Relaxed structures: amorphous In62Ge26Ga12 oxide

A learned potential made each cell by melting and quenching, and DFT then relaxed it at 0 K.

A cell of the glass, with its volume free (Ga4Ge10In24O62), relaxed in r2SCAN+rVV10:
100
Lattice="10.8395 0 0 0 10.8395 0 0 0 10.8395" pbc="T T T"
In 5.593 7.88 0.04
Ge 7.52 5.414 0.063
Ge 9.406 8.396 0.093
O 9.789 1.758 0.385
O 1.538 3.136 0.44
O 7.146 0.922 0.516
In 1.712 8.211 0.571
O 7.764 8.194 0.636
O 4.58 1.919 0.675
In 10.212 3.73 0.656
Ge 2.205 4.799 0.652
O 1.095 10.367 0.78
In 2.492 1.246 0.963
O 3.757 7.858 0.992
In 5.114 3.938 1.112
O 6.145 6.045 1.136
O 8.798 5.173 1.229
Ge 5.578 0.665 1.501
O 10.481 8.082 1.502
O 5.816 9.729 1.502
Ga 8.612 1.258 1.758
O 0.668 4.929 1.964
O 3.296 4.936 2.133
O 3.863 0.281 2.394
O 9.111 10.453 2.486
In 3.972 8.995 2.668
In 7.562 9.077 2.678
In 10.117 6.368 2.812
O 1.884 8.623 2.847
In 0.321 10.08 2.807
O 6.53 1.224 2.943
O 1.42 1.35 2.896
O 9.282 2.598 2.893
O 5.958 3.892 2.987
O 8.189 7.129 3.177
In 6.389 6.016 3.348
In 0.511 3.178 3.5
O 5.731 8.164 3.577
Ge 2.969 5.233 3.869
Ge 5.93 2.473 4.07
O 9.998 4.789 4.315
In 2.841 0.684 4.396
O 4.51 5.808 4.417
O 2.378 3.725 4.521
O 1.798 6.334 4.54
O 10.302 7.533 4.658
O 3.772 9.566 4.777
O 4.439 2.027 4.877
O 0.967 10.196 4.877
O 7.809 9.186 5.024
In 8.899 2.983 5.119
Ga 8.447 7.421 5.165
In 1.964 8.333 5.243
Ga 5.628 9.125 5.18
O 7.04 6.167 5.32
O 6.905 2.851 5.422
O 0.097 2.618 5.468
O 6.147 0.021 5.579
O 9.036 0.818 5.666
In 0.063 5.806 5.91
Ge 7.815 10.617 6.348
In 0.214 0.749 6.354
O 2.335 1.246 6.384
In 5.131 6.23 6.39
In 2.552 3.301 6.684
O 6.004 8.294 6.811
In 5.124 1.231 6.922
O 9.086 6.799 6.929
O 3.545 7.782 6.863
O 0.985 7.374 7.048
O 8.996 4.077 7.077
O 0.883 4.443 7.435
O 3.502 5.112 7.398
O 6.294 4.974 7.557
O 8.597 9.7 7.674
O 7.029 0.854 7.772
Ga 8.001 5.545 7.802
O 3.962 10.274 7.753
In 10.183 8.402 7.856
O 0.71 10.183 7.944
O 4.138 2.585 7.985
Ge 10.321 3.577 8.148
Ge 4.783 8.618 8.078
O 10.559 1.847 8.249
In 2.477 6.672 8.477
Ge 2.396 10.298 8.602
In 4.945 4.242 8.867
O 4.659 7.092 9.074
O 2.464 8.735 9.42
O 5.804 9.386 9.422
O 7.767 6.384 9.482
In 7.446 10.673 9.504
O 2.202 0.853 9.641
O 9.862 4.39 9.591
O 10.448 7.689 9.745
In 0.046 0.576 9.947
O 9.301 10.064 10.277
O 6.585 3.968 10.405
O 3.741 4.513 10.523
O 1.717 6.201 10.514

A cell of the glass, with its volume free (Ga5Ge10In23O62), relaxed in r2SCAN+rVV10:
100
Lattice="11.0701 0 0 0 11.0701 0 0 0 11.0701" pbc="T T T"
O 8.56 1.818 0.148
Ga 6.439 5.752 0.052
O 2.629 0.93 0.425
O 7.926 6.696 0.408
O 5.645 1.325 0.5
O 10.87 0.474 0.655
In 3.587 8.211 0.705
O 7.828 9.478 0.652
O 4.808 6.369 0.822
Ge 1.366 10.833 0.756
O 1.712 7.161 1.025
Ge 1.38 5.292 1.071
In 8.894 0.083 1.195
O 1.122 3.454 1.229
In 9.507 5.894 1.516
O 6.63 4.414 1.741
O 10.025 8.088 1.692
O 9.217 3.793 2.091
Ga 0.677 8.175 2.208
Ga 5.341 1.439 2.263
O 1.575 9.929 2.327
In 4.627 4.904 2.39
O 2.635 5.294 2.608
O 0.218 5.529 2.579
In 8.068 8.482 2.555
Ge 7.665 3.469 2.819
O 3.754 8.492 2.831
O 4.473 2.921 2.905
In 0.036 3.278 2.938
O 7.127 1.78 2.999
O 8.534 10.422 3.07
O 4.096 0.346 3.18
O 8.404 6.473 3.219
O 1.482 1.812 3.626
Ge 3.113 9.992 3.602
Ga 1.504 5.931 3.99
O 0.917 7.745 4.025
O 10.026 1.872 4.067
O 5.429 5.8 4.12
O 7.627 4.208 4.448
Ge 7.19 6.046 4.425
O 6.804 7.963 4.367
In 3.361 2.113 4.45
In 8.365 0.599 4.696
Ge 0.381 0.929 4.769
O 0.767 4.334 4.795
In 4.61 7.605 4.794
O 1.784 10.64 4.833
O 3.894 9.445 5.159
O 10.326 10.706 5.265
O 2.779 6.338 5.385
In 0.338 8.991 5.598
O 3.891 3.698 5.759
O 7.336 10.366 5.985
O 4.019 1.15 6.164
O 7.515 6.061 6.22
O 0.758 1.839 6.296
O 7.99 1.796 6.354
Ge 0.486 3.567 6.364
O 9.65 8.03 6.393
In 7.453 8.396 6.402
Ge 3.034 5.008 6.507
In 8.089 3.787 6.644
In 3.045 10.511 6.741
O 5.463 7.63 6.864
O 10.09 4.214 7.06
O 1.495 9.212 7.296
O 1.722 4.248 7.416
In 4.75 2.524 7.543
O 6.253 4.045 7.521
Ga 5.992 5.9 7.568
In 7.608 0.239 7.805
O 4.093 5.489 7.786
Ge 10.046 7.393 7.979
O 0.498 6.533 8.206
O 4.125 10.293 8.425
O 7.287 9.154 8.512
O 8.832 6.373 8.727
O 6.105 1.322 8.796
O 9.345 0.47 8.913
In 5.167 8.595 8.941
O 3.518 2.183 9.22
O 8.581 3.375 9.188
In 10.358 4.821 9.18
In 1.403 8.293 9.183
O 10.264 8.645 9.236
O 6.023 6.636 9.348
O 0.079 2.789 9.562
O 3.312 7.566 9.631
Ge 9.593 1.961 9.73
In 3.996 5.604 9.85
In 8.362 8.285 10.14
In 4.359 0.374 10.17
In 6.771 2.622 10.315
O 5.595 4.267 10.387
In 1.972 2.704 10.521
O 2.391 4.778 10.691
O 1.843 9.524 10.784
O 4.938 9.51 10.899
O 10.879 5.527 11.051

A cell of the glass, with its volume free (Ga4Ge10In24O62), relaxed in r2SCAN+rVV10:
100
Lattice="10.876 0 0 0 10.876 0 0 0 10.876" pbc="T T T"
Ge 7.25 7.963 0.295
O 3.844 0.482 0.531
Ge 4.678 2.042 0.466
O 10.222 2.241 0.483
In 3.95 5.409 0.493
Ga 7.868 1.865 0.761
O 3.567 3.296 0.889
In 7.613 5.024 0.949
O 9.802 5.252 0.905
O 1.129 10.807 0.906
In 4.614 9.051 0.996
O 6.646 9.424 1.238
O 6.1 1.81 1.442
O 1.37 7.956 1.528
O 5.718 5.24 1.611
Ga 10.19 3.668 1.749
O 7.993 7.132 1.721
In 10.157 7.242 1.818
O 2.497 5.353 2.008
In 10.37 0.142 2.078
O 8.446 0.681 2.101
O 8.32 3.371 2.162
In 2.599 0.187 2.398
O 3.939 7.554 2.362
Ge 2.197 6.925 2.764
In 6.681 10.731 2.929
O 0.607 3.396 2.951
O 9.805 9.099 2.95
O 4.625 10.101 2.954
In 2.821 3.639 3.172
O 3.517 1.742 3.346
O 0.486 6.582 3.414
In 5.796 6.057 3.465
O 0.777 0.693 3.619
O 2.224 9.467 3.824
In 7.276 3.114 4.073
O 4.584 4.487 4.131
Ga 4.005 8.658 4.127
O 6.287 1.351 4.384
O 7.442 5.145 4.477
O 2.785 6.964 4.498
Ge 9.202 9.165 4.604
O 5.501 7.627 4.656
O 7.532 9.652 4.734
In 0.061 3.306 4.955
Ge 1.171 10.412 4.989
In 4.359 0.976 5.071
O 8.953 2.475 5.055
O 2.214 3.708 5.359
O 10.187 10.442 5.402
In 0.756 6.804 5.489
O 9.61 7.801 5.637
O 10.394 5.129 5.735
O 4.466 9.793 5.716
In 3.663 5.297 5.803
O 2.37 0.491 5.876
In 8.506 5.786 6.208
O 1.236 8.954 6.243
In 6.22 8.692 6.335
In 9.2 1.193 6.639
O 0.213 2.047 6.583
O 2.316 6.452 6.921
O 4.42 2.108 7.005
In 2.163 2.148 7.124
O 5.262 4.791 7.141
O 7.41 7.219 7.249
In 3.094 8.992 7.405
O 7.095 1.981 7.606
O 4.715 7.769 7.586
In 10.492 8.728 7.725
O 9.162 10.324 7.914
O 10.614 6.676 7.955
O 6.412 10.218 8.032
O 8.314 4.659 8.08
Ga 5.278 0.842 8.168
O 2.814 3.793 8.295
Ge 4.582 3.682 8.36
O 3.628 10.793 8.4
In 1.554 5.469 8.5
O 9.456 2.124 8.689
Ge 7.928 3.062 8.705
In 5.969 6.492 8.652
O 1.306 9.019 8.973
Ge 7.832 10.297 9.119
O 1.311 1.604 9.169
O 5.01 2.221 9.511
O 0.162 4.267 9.48
In 9.586 5.898 9.58
Ge 10.829 2.539 9.709
O 5.02 4.873 9.659
O 8.253 8.826 9.949
In 2.269 10.827 9.996
O 7.561 0.757 10.14
O 7.651 6.337 10.136
O 2.384 6.388 10.167
O 7.669 3.366 10.427
O 5.576 7.607 10.59
O 10.622 7.554 10.581
Ge 1.539 7.93 10.575
O 3.015 8.965 10.652

A cell of the glass, with its volume free (Ga5Ge10In23O62), relaxed in r2SCAN+rVV10:
100
Lattice="10.8431 0 0 0 10.8431 0 0 0 10.8431" pbc="T T T"
O 9.005 6.268 0.234
O 0.596 7.265 0.199
O 5.955 1.412 0.345
O 3.36 6.934 0.347
O 6.356 6.629 0.52
O 8.805 1.533 0.823
Ga 10.505 2.099 0.856
Ga 4.789 5.679 0.925
O 5.204 9.316 0.934
In 2.481 3.356 0.994
O 7.028 4.174 1.092
Ge 0.686 9.903 1.061
O 2.346 9.305 1.201
In 10.785 5.486 1.331
Ge 7.772 5.854 1.446
In 4.362 0.322 1.627
O 10.153 8.965 1.641
O 0.488 0.64 1.8
O 4.14 4.207 1.827
In 7.255 2.254 1.922
O 0.516 3.314 1.907
O 2.928 1.689 2.251
O 9.115 5.069 2.525
In 2.735 7.614 2.52
O 1.539 5.871 2.735
O 7.705 7.244 2.695
O 4.631 6.738 2.779
In 5.932 8.436 2.835
O 5.523 1.539 3.025
O 7.338 10.067 3.082
O 4.235 9.719 3.303
In 8.975 8.897 3.366
In 4.139 2.992 3.547
In 1.111 1.602 3.553
O 7.812 2.37 3.989
O 10.34 7.456 4.104
O 2.061 8.807 4.104
O 2.171 3.39 4.19
Ge 1.626 5.069 4.367
O 10.527 10.124 4.393
In 6.634 0.527 4.51
In 9.222 5.696 4.547
O 7.178 5.082 4.733
In 5.169 6.157 4.943
Ge 0.522 8.631 4.935
Ge 3.549 9.978 4.939
O 2.446 0.545 4.971
O 6.015 8.011 5.044
O 4.663 4.181 5.075
O 2.78 6.176 5.125
O 10.708 1.689 5.24
O 0.146 4.918 5.202
Ge 7.395 3.435 5.331
O 5.052 10.768 5.651
Ga 9.643 0.178 5.899
O 8.96 9.041 5.964
O 7.896 0.672 6.162
O 6.147 2.689 6.348
O 3.62 8.828 6.344
O 8.785 3.596 6.414
In 1.415 1.518 6.585
O 0.95 8.335 6.594
O 8.965 6.252 6.676
In 5.654 9.03 6.946
In 2.716 7.073 7.037
In 4.307 3.868 7.133
O 4.686 5.987 7.208
O 2.287 3.24 7.271
Ge 8.802 7.925 7.277
Ga 6.728 1.355 7.519
O 10.496 0.289 7.586
Ge 8.78 4.768 7.741
O 7.181 7.863 7.935
O 2.431 0.351 8.006
O 6.038 10.659 8.174
In 0.895 9.569 8.347
O 4.828 2.23 8.48
O 2.016 5.781 8.497
O 9.991 8.181 8.54
O 7.218 4.82 8.57
O 10.112 4.719 8.783
O 7.725 2.043 8.905
In 1.079 3.791 8.92
In 5.919 6.458 9.047
Ge 3.466 1.242 9.131
O 2.326 8.252 9.186
O 5.05 8.382 9.2
In 9.298 0.779 9.509
O 10.795 2.199 9.889
O 2.6 2.496 9.983
In 6.321 3.266 9.985
O 4.868 4.821 9.999
Ge 1.907 6.602 10.071
O 8.272 9.88 10.136
O 0.179 10.159 10.241
In 6.266 10.217 10.165
O 3.839 10.803 10.284
Ga 3.712 8.817 10.445
In 9.481 8.221 10.554
O 1.479 4.887 10.779

A cell of the glass, with its volume free (Ga5Ge9In23O60), relaxed in r2SCAN+rVV10:
97
Lattice="10.7294 0 0 0 10.7294 0 0 0 10.7294" pbc="T T T"
O 7.836 8.791 0.046
O 7.795 5.71 0.083
O 0.305 9.773 0.061
O 4.04 1.524 0.269
O 4.919 4.542 0.262
O 4.936 9.53 0.283
O 6.738 1.224 0.462
O 1.547 2.861 0.57
In 6.142 7.469 0.849
Ge 5.244 0.432 0.947
O 9.882 1.553 0.926
Ga 3.127 8.706 0.939
In 1.105 0.832 1.066
In 3.137 3.966 1.1
In 9.569 8.822 1.187
O 4.068 7.157 1.447
O 10.097 4.624 1.518
In 0.528 6.321 1.615
O 2.66 10.304 1.707
O 7.47 3.517 1.902
Ga 8.412 5.322 1.879
In 8.183 1.515 1.998
O 6.662 6.068 2.34
O 1.83 7.897 2.328
O 9.33 7.117 2.352
O 4.325 3.023 2.531
O 2.158 5.328 2.499
O 6.719 8.785 2.613
O 5.2 0.459 2.707
O 10.046 10.029 2.817
Ge 3.321 6.757 3.101
In 5.838 4.298 3.186
O 1.344 1.142 3.331
In 1.596 9.655 3.526
Ga 5.318 9.575 3.64
In 3.465 1.626 3.735
O 7.91 0.54 3.775
In 7.6 7.332 3.84
O 4.381 8.042 3.931
O 8.31 5.326 4.004
O 4.331 5.479 3.984
O 3.352 10.339 4.439
Ge 9.384 10.234 4.485
O 2.363 6.88 4.782
O 2.352 3.161 4.861
O 6.638 3.38 4.876
O 10.456 3.778 4.858
In 1.481 5.054 4.864
O 0.302 9.448 5.122
In 0.59 1.885 5.167
In 6.725 1.356 5.341
O 8.516 8.808 5.27
Ge 9.327 5.017 5.363
O 5.914 10.105 5.389
O 10.466 6.352 5.506
O 9.602 0.833 5.654
O 4.586 1.726 5.744
In 4.305 6.79 5.738
O 6.487 6.79 5.683
In 3.838 10.515 6.41
In 10.461 8.123 6.593
In 6.735 8.591 6.588
O 1.951 1.097 6.714
In 3.284 3.158 6.717
In 6.508 4.261 6.718
O 8.518 4.913 6.908
O 4.479 5.023 6.962
O 1.692 4.621 7.051
O 4.328 8.463 7.102
O 7.294 2.069 7.253
Ga 0.728 0.618 8.047
O 10.333 2.074 8.013
O 0.973 7.17 8.119
O 8.621 7.919 8.098
O 0.445 9.523 8.091
Ge 8.634 1.77 8.337
O 6.43 9.557 8.382
Ge 1.246 5.458 8.525
O 4.094 10.723 8.496
O 3.845 2.873 8.664
O 6.548 4.731 8.719
O 8.834 0.076 8.865
In 8.52 5.791 8.899
Ga 4.566 8.907 9.005
In 4.523 5.423 9.125
Ge 7.987 9.311 9.129
O 10.438 4.86 9.156
Ge 3.399 1.36 9.377
O 1.728 0.904 9.584
O 5.333 7.3 9.588
Ge 0.913 8.521 9.556
O 8.445 2.932 9.667
O 2.49 5.355 9.761
O 2.685 8.547 9.855
In 10.362 3.332 10.634
In 6.704 3.606 10.611
O 10.726 7.309 10.56

A cell of the glass, with its volume free (Ga4Ge10In24O62), relaxed in r2SCAN+rVV10:
100
Lattice="11.0271 0 0 0 11.0271 0 0 0 11.0271" pbc="T T T"
O 0.708 5.21 0.191
O 9.883 7.956 0.275
O 0.054 2.401 0.633
O 8.865 5.058 0.565
In 6.206 8.918 0.554
O 2.464 0.76 0.828
O 2.211 8.317 0.815
O 4.769 10.439 0.915
O 3.044 5.125 0.954
O 4.685 2.371 1.074
O 8.128 2.416 1.219
O 7.853 10.348 1.283
In 0.336 8.286 1.676
Ge 4.598 0.831 1.898
O 10.832 10.385 1.857
O 6.362 4.801 1.997
Ge 7.712 0.882 2.124
O 5.287 7.996 2.148
In 1.093 1.253 2.207
In 3.247 7.302 2.247
In 4.304 4.04 2.263
In 1.08 4.717 2.25
In 8.409 4.645 2.593
O 6.129 0.939 2.826
O 2.289 3.122 2.907
O 1.219 6.694 2.87
O 10.325 4.144 3.213
O 3.51 0.628 3.29
O 3.968 5.765 3.403
In 5.898 6.484 3.401
O 8.82 1.085 3.452
O 7.955 6.621 3.485
O 10.228 8.157 3.534
O 2.631 8.789 3.775
In 10.049 10.492 3.839
O 0.424 1.285 4.111
O 4.854 3.275 4.271
O 7.853 3.556 4.375
O 8.184 9.524 4.433
Ga 3.633 10.152 4.443
Ge 8.745 7.85 4.454
In 9.885 2.759 4.727
In 3.069 2.29 4.751
In 1.006 7.946 4.759
O 5.233 9.516 5.025
Ge 6.372 3.011 5.165
O 0.207 9.788 5.358
O 5.624 6.553 5.504
O 2.977 0.277 5.784
O 6.239 1.429 5.764
In 6.954 10.589 5.837
O 9.14 7.205 6.025
In 0.777 0.589 6.242
O 9.781 1.31 6.196
O 1.721 2.589 6.229
O 0.809 6.544 6.223
Ga 5.276 8.183 6.389
O 6.293 4.034 6.636
O 10.316 4.083 6.572
O 7.024 8.658 6.73
O 3.507 5.049 6.843
Ge 5.188 5.367 6.781
Ga 10.179 5.897 6.821
O 3.523 8.289 7.032
Ga 0.858 3.528 7.53
In 3.453 10.36 7.64
O 7.909 0.203 7.744
In 2.319 6.599 7.669
O 1.381 10.171 7.689
O 5.458 10.445 7.711
O 5.626 6.627 8.039
In 8.317 8.108 8.118
In 9.22 1.754 8.152
O 0.339 1.933 8.393
O 9.278 6.298 8.454
O 1.194 4.934 8.671
O 9.79 9.425 8.749
Ge 0.492 9.238 8.855
Ge 6.66 10.834 8.922
O 0.936 7.581 9.004
O 3.302 0.532 9.369
O 8.947 3.35 9.562
O 3.318 6.141 9.56
O 5.46 4.137 9.722
Ge 4.907 6.919 9.654
O 7.332 9.374 9.785
O 6.295 1.086 10.008
In 4.602 2.28 9.957
O 2.65 3.156 9.982
O 4.531 8.619 9.988
In 1.395 1.402 10.089
O 9.386 0.861 10.183
Ge 2.266 4.853 10.334
In 10.202 6.135 10.265
O 0.819 10.233 10.299
O 6.302 6.77 10.713
In 6.961 4.718 10.875
In 3.002 9.936 10.892
In 9.484 9.994 10.947
Ge 9.42 2.44 10.999
